Relaxed structures: Fm-3m Ni(110) on P63mc CdS(11-20)

6 cells of Ni(110) on 1 of CdS(11-20), with [001] along [0001]; the film is strained by −2.3% and −2.5% in the plane and +2.7% along its normal. The learned potential PET-MAD placed the film on the substrate, for up to three pairs of terminations. DFT then relaxed up to 6 Å on each side of the interface, with the rest of the substrate held and the rest of the film rigid, and the same atoms of each slab alone.

The strained slab of Fm-3m Ni(110) alone (Ni60), relaxed in r2SCAN+rVV10:
60
Lattice="6.7608 0 0 0 7.1867 0 0 0 25.6" pbc="T T F"
Ni 1.969 1.21 7.212
Ni 5.349 1.21 7.212
Ni 1.969 3.605 7.212
Ni 5.349 3.605 7.212
Ni 1.969 6.001 7.212
Ni 5.349 6.001 7.212
Ni 0.279 0.012 8.386
Ni 3.659 0.012 8.386
Ni 0.279 2.408 8.386
Ni 3.659 2.408 8.386
Ni 0.279 4.803 8.386
Ni 3.659 4.803 8.386
Ni 1.969 1.21 9.681
Ni 5.349 1.21 9.681
Ni 1.969 3.605 9.681
Ni 5.349 3.605 9.681
Ni 1.969 6.001 9.681
Ni 5.349 6.001 9.681
Ni 0.279 0.012 10.925
Ni 3.659 0.012 10.925
Ni 0.279 2.408 10.925
Ni 3.659 2.408 10.925
Ni 0.279 4.803 10.925
Ni 3.659 4.803 10.925
Ni 1.969 1.21 12.18
Ni 5.349 1.21 12.18
Ni 1.969 3.605 12.18
Ni 5.349 3.605 12.18
Ni 1.969 6.001 12.18
Ni 5.349 6.001 12.18
Ni 0.279 0.012 13.43
Ni 3.659 0.012 13.43
Ni 0.279 2.408 13.43
Ni 3.659 2.408 13.43
Ni 0.279 4.803 13.43
Ni 3.659 4.803 13.43
Ni 1.969 1.21 14.689
Ni 5.349 1.21 14.689
Ni 1.969 3.605 14.689
Ni 5.349 3.605 14.689
Ni 1.969 6.001 14.689
Ni 5.349 6.001 14.689
Ni 0.279 0.012 15.949
Ni 3.659 0.012 15.949
Ni 0.279 2.408 15.949
Ni 3.659 2.408 15.949
Ni 0.279 4.803 15.949
Ni 3.659 4.803 15.949
Ni 1.969 1.21 17.208
Ni 5.349 1.21 17.208
Ni 1.969 3.605 17.208
Ni 5.349 3.605 17.208
Ni 1.969 6.001 17.208
Ni 5.349 6.001 17.208
Ni 0.279 0.012 18.468
Ni 3.659 0.012 18.468
Ni 0.279 2.408 18.468
Ni 3.659 2.408 18.468
Ni 0.279 4.803 18.468
Ni 3.659 4.803 18.468
